Relaxed structures: amorphous Si83B17 oxynitride with 81% N

A learned potential made each cell by melting and quenching, and DFT then relaxed it at 0 K.

A cell of the glass, with its volume free (B7N45O11Si34), relaxed in r2SCAN+rVV10:
97
Lattice="10.2112 0 0 0 10.2112 0 0 0 10.2112" pbc="T T T"
N 5.13 9.246 0.274
O 0.132 6.245 0.42
Si 6.742 9.927 0.448
N 6.781 6.372 0.708
O 7.917 8.868 0.845
N 9.341 1.909 0.854
B 4.256 2.885 0.999
N 2.909 3.543 1.048
Si 7.682 2.383 1.112
N 6.686 1.03 1.538
Si 7.897 7.45 1.644
B 0.299 6.524 1.741
Si 4.269 8.861 1.678
N 2.524 8.895 1.839
N 4.221 7.133 1.865
N 1.289 1.231 2.042
B 10.07 1.534 2.003
N 4.24 1.98 2.12
Si 5.687 6.393 2.084
O 1.525 6.291 2.337
Si 2.532 2.458 2.396
N 7.526 3.409 2.461
N 9.432 7.093 2.455
Si 2.722 7.329 2.579
Si 5.482 1.045 2.843
N 6.791 7.454 2.924
Si 1.705 9.989 2.86
N 4.963 9.62 3.047
B 6.974 4.546 3.141
N 5.557 5.013 3.116
N 9.253 1.406 3.221
Si 7.884 2.266 3.742
N 0.343 9.258 3.723
N 2.127 2.873 3.977
N 2.746 0.339 4.128
N 7.783 5.263 4.117
Si 9.931 7.68 4.086
N 3.015 7.788 4.218
N 6.292 1.653 4.262
Si 7.255 6.903 4.449
Si 3.85 9.32 4.367
Si 9.916 0.489 4.483
Si 4.972 5.33 4.757
B 2.234 1.514 4.917
N 3.268 5.254 4.983
N 0.677 6.556 5.081
N 8.523 7.83 5.107
N 8.091 3.039 5.235
B 8.2 4.459 5.21
Si 2.537 3.692 5.389
Si 2.391 6.708 5.356
O 8.7 0.228 5.537
N 0.821 1.212 5.495
N 5.838 6.82 5.453
Si 6.458 2.643 5.723
N 5.622 4.146 5.836
O 4.545 9.226 5.81
N 3.175 2.138 6.008
N 8.685 5.149 6.359
Si 0.158 5.541 6.398
Si 8.556 9.026 6.351
N 1.207 4.16 6.502
Si 5.608 8.194 6.488
N 6.912 9.281 6.882
Si 0.478 0.562 7.04
N 2.447 7.208 7.027
B 5.434 4.807 7.106
N 10.136 9.098 7.216
N 6.376 2.13 7.387
O 4.182 5.232 7.409
Si 3.253 1.325 7.536
N 2.054 0.086 7.571
Si 1.67 8.643 7.681
Si 6.297 0.456 7.803
Si 8.297 5.8 7.833
Si 1.024 3.118 7.89
N 10.058 1.808 8.036
N 10.045 6.194 8.018
N 4.587 0.327 8.15
N 5.027 7.71 8.065
N 6.491 4.906 8.191
Si 3.576 6.534 8.311
N 2.595 2.66 8.489
O 7.552 7.038 8.552
Si 6.294 3.227 8.838
Si 4.317 9.056 8.981
O 2.333 5.375 9.127
O 2.783 8.328 9.103
O 7.137 0.274 9.192
N 0.256 3.857 9.271
Si 0.631 5.478 9.325
Si 6.12 6.407 9.291
Si 9.393 2.535 9.477
Si 3.181 3.799 9.61
N 7.7 2.986 9.713
O 4.519 6.097 9.678
N 4.881 3.254 9.888

A cell of the glass, with its volume free (B7N45O11Si34), relaxed in r2SCAN+rVV10:
97
Lattice="10.1661 0 0 0 10.1661 0 0 0 10.1661" pbc="T T T"
Si 0.807 5.911 0
N 4.227 0.82 0.182
N 6.935 1.149 0.221
O 1.075 7.386 0.644
N 9.201 0.455 0.732
B 0.407 0.944 0.777
Si 2.766 1.352 0.778
B 8.212 1.554 0.792
Si 2.506 4.563 0.834
N 3.089 3.023 1.056
Si 5.553 1.24 1.208
N 0.786 4.624 1.15
N 5.28 7.631 1.152
N 8.436 2.896 1.356
N 7.549 5.514 1.471
N 5.706 2.949 1.645
N 0.701 1.906 1.88
Si 10.021 3.394 1.939
N 3.747 5.269 1.873
Si 7.132 3.843 2.041
Si 9.019 9.552 2.097
Si 4.244 3.641 2.2
Si 1.383 7.857 2.167
N 7.792 8.339 2.217
Si 6.075 8.637 2.299
N 2.726 0.804 2.396
N 3.029 8.201 2.416
O 0.369 9.09 2.419
Si 4.147 6.837 2.486
N 5.33 10.143 2.531
Si 7.522 6.718 2.769
B 1.738 1.711 2.878
O 0.768 6.651 3.063
Si 3.587 9.74 3.139
O 8.613 0.367 3.312
N 5.761 7.198 3.454
N 9.852 3.91 3.551
N 6.748 4.131 3.767
N 4.312 3.257 3.88
Si 10.105 5.586 3.939
N 1.946 2.464 4.081
N 8.475 6.223 4.125
B 5.617 3.449 4.459
N 3.504 6.495 4.455
B 3.301 2.603 4.643
N 3.229 9.673 4.765
Si 8.336 0.039 4.862
Si 0.731 3.412 4.886
Si 7.515 5.089 5.031
O 7.335 8.922 5.011
Si 4.981 6.952 5.08
N 1.016 5.128 5.206
O 7.597 1.378 5.269
Si 2.137 6.407 5.556
O 0.989 7.648 5.737
N 5.867 3.135 5.824
N 9.745 10.024 5.8
Si 2.844 0.528 5.933
N 3.553 2.047 5.951
N 6.352 6.076 5.96
N 0.214 2.405 6.213
Si 7.446 2.644 6.185
N 8.314 4.15 6.181
Si 6.943 7.876 6.224
B 0.373 0.966 6.328
N 5.181 8.175 6.346
Si 10.043 8.47 6.578
Si 4.735 2.661 7.021
N 8.454 7.77 7.019
N 1.568 0.446 7.06
N 2.955 6.434 7.082
B 0.739 3.268 7.399
N 2.01 3.725 7.372
Si 4.021 7.688 7.607
N 5.29 1.243 7.92
N 7.636 2.418 7.86
Si 8.412 3.935 7.92
N 4.571 4.21 7.867
Si 5.82 5.391 7.888
Si 2.921 4.918 8.006
O 7.905 10.028 8.245
N 0.158 8.736 8.32
O 9.94 3.681 8.37
N 3.222 9.11 8.366
Si 1.543 9.744 8.55
Si 6.922 1.1 8.644
N 5.124 6.765 8.627
Si 8.574 8.574 8.569
N 7.313 5.024 8.708
Si 4.455 0.066 8.869
O 5.695 9.231 9.092
N 2.348 5.444 9.548
O 9.536 5.988 9.487
N 7.611 7.652 9.691
Si 5.88 7.777 9.777
N 1.468 0.63 10.005
Si 7.988 6.007 9.971

A cell of the glass, with its volume free (B7N45O11Si34), relaxed in r2SCAN+rVV10:
97
Lattice="10.053 0 0 0 10.053 0 0 0 10.053" pbc="T T T"
Si 6.295 1.506 0.078
Si 9.749 4.498 0.056
N 1.406 4.478 0.288
O 7.778 8.645 0.467
Si 7.699 7.035 0.586
Si 2.682 7.747 0.662
N 9.549 0.848 0.822
N 0.952 7.504 0.776
Si 3.721 1.244 1.136
Si 8.197 9.972 1.325
N 2.193 2.057 1.419
Si 5.46 3.737 1.503
N 6.791 0.841 1.591
O 9.195 4.321 1.564
Si 2.237 3.913 1.758
N 3.942 4.592 1.823
Si 0.831 1.009 1.891
O 8.372 6.607 1.938
B 0.729 8.214 2.083
N 4.768 2.262 2.188
N 1.476 9.447 2.236
N 4.092 9.957 2.158
N 2.945 7.036 2.364
O 6.597 4.277 2.541
Si 9.578 5.526 2.616
O 8.853 9.396 2.692
N 1.293 5.022 2.817
B 1.702 6.387 2.844
Si 5.59 0.621 2.894
Si 4.177 5.92 2.983
N 5.762 6.628 3.228
N 0.481 7.229 3.198
N 0.329 1.808 3.308
Si 2.921 9.435 3.293
B 4.18 2.36 3.627
N 6.37 9.338 3.699
Si 6.94 5.345 3.757
N 2.894 2.976 4.072
N 8.657 5.571 4.076
Si 7.991 9.557 4.059
Si 5.406 8.056 4.243
N 5.005 1.549 4.416
N 3.8 8.553 4.446
B 9.533 1.691 4.479
Si 1.632 1.826 4.456
N 2.33 0.327 4.594
Si 9.47 7.002 4.629
N 8.23 1.102 4.679
N 4.021 5.416 4.66
O 8.571 8.305 4.913
N 6.498 4.79 5.324
Si 3.25 4.067 5.364
N 0.367 2.06 5.634
N 5.8 7.507 5.814
Si 5.244 5.883 5.864
Si 2.804 9.216 5.901
O 0.238 6.705 5.962
Si 4.783 1.364 6.175
O 2.039 4.809 6.185
Si 7.637 1.157 6.347
B 7.16 4.154 6.427
O 2.72 7.534 6.438
N 4.23 3.146 6.537
N 6.211 0.288 6.566
Si 1.655 6.349 6.657
N 1.378 9.601 6.821
Si 0.366 0.893 6.864
N 7.299 2.757 6.93
N 3.768 0.238 7.007
Si 6.194 8.643 7.044
N 8.835 0.205 7.091
N 4.751 5.528 7.499
B 4.2 4.154 7.643
N 7.475 4.925 7.611
N 7.739 7.999 7.622
B 8.83 8.955 7.763
N 1.338 6.15 8.328
Si 7.672 6.405 8.316
N 5.097 8.377 8.36
N 0.701 1.229 8.544
Si 1.292 9.619 8.544
Si 7.424 3.468 8.591
Si 4.093 9.752 8.627
O 3.37 3.996 8.725
N 9.928 8.616 8.653
Si 4.912 6.733 8.861
O 7.637 1.2 9.193
N 9.04 3.296 9.183
Si 2.463 5.243 9.271
Si 0.312 7.146 9.293
Si 9.339 1.623 9.394
N 8.967 6.16 9.526
N 2.671 9.171 9.512
N 6.462 6.423 9.628
N 4.688 0.952 9.716
N 3.523 6.53 9.812
N 6.241 3.255 9.999

A cell of the glass, with its volume free (B7N45O11Si34), relaxed in r2SCAN+rVV10:
97
Lattice="10.1587 0 0 0 10.1587 0 0 0 10.1587" pbc="T T T"
N 1.803 8.008 0.023
N 4.848 4.3 0.26
O 6.241 7.458 0.308
Si 5.681 2.841 0.489
Si 0.143 8.228 0.642
Si 2.867 1.883 0.884
N 2.637 0.229 1.147
N 2.709 5.815 1.196
N 5.732 9.767 1.343
O 8.051 0.588 1.453
Si 3.759 4.574 1.566
Si 6.305 8.171 1.736
N 0.064 6.822 1.802
N 0.165 9.492 1.813
N 5.69 2.228 2.138
N 3.106 3.012 2.08
Si 6.513 0.786 2.286
N 7.938 8.225 2.302
Si 1.737 6.622 2.373
Si 1.763 9.653 2.445
N 7.625 5.483 2.649
Si 8.758 9.718 2.668
Si 8.761 6.84 2.793
N 2.526 8.119 2.844
N 5.41 7.192 2.866
O 8.471 3.007 3.046
N 4.737 4.558 3.024
B 8.455 4.417 3.108
Si 4.453 2.847 3.158
Si 6.036 5.592 3.362
N 7.094 0.171 3.695
Si 4.025 7.904 3.696
N 1.861 0.518 3.834
N 1.809 5.804 3.858
B 9.492 3.207 4.041
N 9.593 4.622 3.988
N 4.507 9.49 4.095
O 9.464 10.076 4.066
N 4.113 2.005 4.6
N 9.185 7.093 4.559
Si 3.362 0.451 4.679
Si 0.45 0.775 4.791
Si 0.32 5.843 4.775
Si 6.082 9.593 4.789
N 10.019 2.38 5.043
N 4.142 6.873 5.147
N 6.285 5.385 5.16
Si 2.815 5.673 5.291
B 5.624 6.691 5.362
B 8.261 7.797 5.408
N 6.667 7.891 5.359
O 3.63 4.323 5.685
Si 4.32 2.895 6.049
N 1.237 5.629 6.192
O 3.015 10.125 6.162
N 0.413 0.08 6.335
N 6.019 2.605 6.447
Si 6.649 4.236 6.47
N 6.082 9.981 6.455
Si 9.353 2.661 6.644
N 8.458 8.745 6.637
B 9.168 10.105 6.638
B 6.778 8.698 6.778
N 8.448 1.176 6.904
N 8.294 4.047 7.026
Si 1.788 9.566 7.105
Si 6.752 1.163 7.247
O 3.438 2.393 7.281
N 1.619 7.996 7.425
O 0.506 2.786 7.598
O 5.536 4.758 7.568
Si 0.934 6.535 7.618
N 6.676 7.896 8.016
N 9.364 6.481 8.117
Si 8.412 7.899 8.282
N 2.179 0.282 8.562
Si 2.99 1.772 8.643
Si 8.571 5.002 8.553
O 1.683 5.654 8.81
N 6.825 0.471 8.976
Si 5.497 5.202 9.127
N 4.293 6.481 9.064
Si 5.359 7.788 9.114
Si 0.404 2.799 9.231
O 7.144 5.462 9.228
N 4.355 9.133 9.305
N 9.033 8.85 9.632
N 9.422 4.025 9.658
N 9.386 1.669 9.764
N 2.024 2.661 9.756
Si 2.677 6.493 9.766
Si 2.705 9.417 9.82
Si 5.379 0.175 9.904
Si 8.367 0.341 9.878
N 4.395 1.668 9.899
B 8.506 2.876 9.953
N 7.153 2.885 10.061
